Relaxed crystal structures

SbO2(OH) (Cc), relaxed in r2SCAN:
{"group": "Cc", "cell": {"a": 8.685, "b": 5.25, "c": 5.361, "beta": 123.28}, "sites": [["Sb", "4a", 0, 0.2653, 0], ["O", "4a", 0.0572, 0.0831, 0.7114], ["O", "4a", 0.9495, 0.409, 0.2866], ["O", "4a", 0.7543, 0.1377, 0.7435], ["H", "4a", 0.0181, 0.2118, 0.5451]]}

Zn(OH)2 (P-3m1), relaxed in r2SCAN:
{"group": "P-3m1", "cell": {"a": 3.186, "c": 4.603}, "sites": [["Zn", "1a", 0, 0, 0], ["O", "2d", "1/3", "2/3", 0.2242], ["H", "2d", "1/3", "2/3", 0.4335]]}

Zn3O2(OH)2 (P-3m1), relaxed in r2SCAN:
{"group": "P-3m1", "cell": {"a": 3.175, "c": 10.539}, "sites": [["Zn", "1a", 0, 0, 0], ["O", "2d", "1/3", "2/3", 0.1008], ["Zn", "2d", "1/3", "2/3", 0.27], ["O", "2d", "1/3", "2/3", 0.6357], ["H", "2d", "1/3", "2/3", 0.5442]]}

Cd2O(OH)2 (P-3m1), relaxed in r2SCAN:
{"group": "P-3m1", "cell": {"a": 3.423, "c": 7.694}, "sites": [["O", "1a", 0, 0, 0], ["Cd", "2d", "1/3", "2/3", 0.1719], ["O", "2d", "1/3", "2/3", 0.6783], ["H", "2d", "1/3", "2/3", 0.5532]]}

InO(OH) (Cmc21), relaxed in r2SCAN:
{"group": "Cmc2_1", "cell": {"a": 3.326, "b": 12.918, "c": 4.189}, "sites": [["In", "4a", 0, 0.6736, 0.25], ["O", "4a", 0, 0.2881, 0.2504], ["O", "4a", 0, 0.0653, 0.2398], ["H", "4a", 0, 0.0175, 0.4252]]}
